Relaxed crystal structures

YMnCo4 (F-43m), relaxed in revTPSS:
{"group": "F-43m", "cell": {"a": 6.856}, "sites": [["Y", "4a", 0, 0, 0], ["Mn", "4c", 0.25, 0.25, 0.25], ["Co", "16e", 0.6241, 0.6241, 0.6241]]}

CeMnCo4 (F-43m), relaxed in r2SCAN:
{"group": "F-43m", "cell": {"a": 6.956}, "sites": [["Ce", "4a", 0, 0, 0], ["Mn", "4c", 0.25, 0.25, 0.25], ["Co", "16e", 0.6245, 0.6245, 0.6245]]}

YFeCo4 (F-43m), relaxed in revTPSS:
{"group": "F-43m", "cell": {"a": 6.796}, "sites": [["Y", "4a", 0, 0, 0], ["Fe", "4c", 0.25, 0.25, 0.25], ["Co", "16e", 0.6242, 0.6242, 0.6242]]}
